Relaxed crystal structures

CaCd7Te8 (F-43m), relaxed in r2SCAN+rVV10:
{"group": "F-43m", "cell": {"a": 13.17}, "sites": [["Ca", "4a", 0, 0, 0], ["Cd", "4b", 0.5, 0.5, 0.5], ["Cd", "24g", -0.0006, 0.25, 0.25], ["Te", "16e", 0.1304, 0.1304, 0.1304], ["Te", "16e", 0.625, 0.625, 0.625]]}

MgCd7Se8 (F-43m), relaxed in r2SCAN+rVV10:
{"group": "F-43m", "cell": {"a": 12.158}, "sites": [["Mg", "4a", 0, 0, 0], ["Cd", "4b", 0.5, 0.5, 0.5], ["Cd", "24g", 0.0011, 0.25, 0.25], ["Se", "16e", 0.1224, 0.1224, 0.1224], ["Se", "16e", 0.625, 0.625, 0.625]]}

MgHg7Te8 (F-43m), relaxed in r2SCAN+rVV10:
{"group": "F-43m", "cell": {"a": 13.033}, "sites": [["Mg", "4a", 0, 0, 0], ["Hg", "4b", 0.5, 0.5, 0.5], ["Hg", "24g", 0.0005, 0.25, 0.25], ["Te", "16e", 0.1237, 0.1237, 0.1237], ["Te", "16e", 0.625, 0.625, 0.625]]}

ZnTe (F-43m), relaxed in LAK:
{"group": "F-43m", "cell": {"a": 6.223}, "sites": [["Zn", "4a", 0, 0, 0], ["Te", "4c", 0.25, 0.25, 0.25]]}
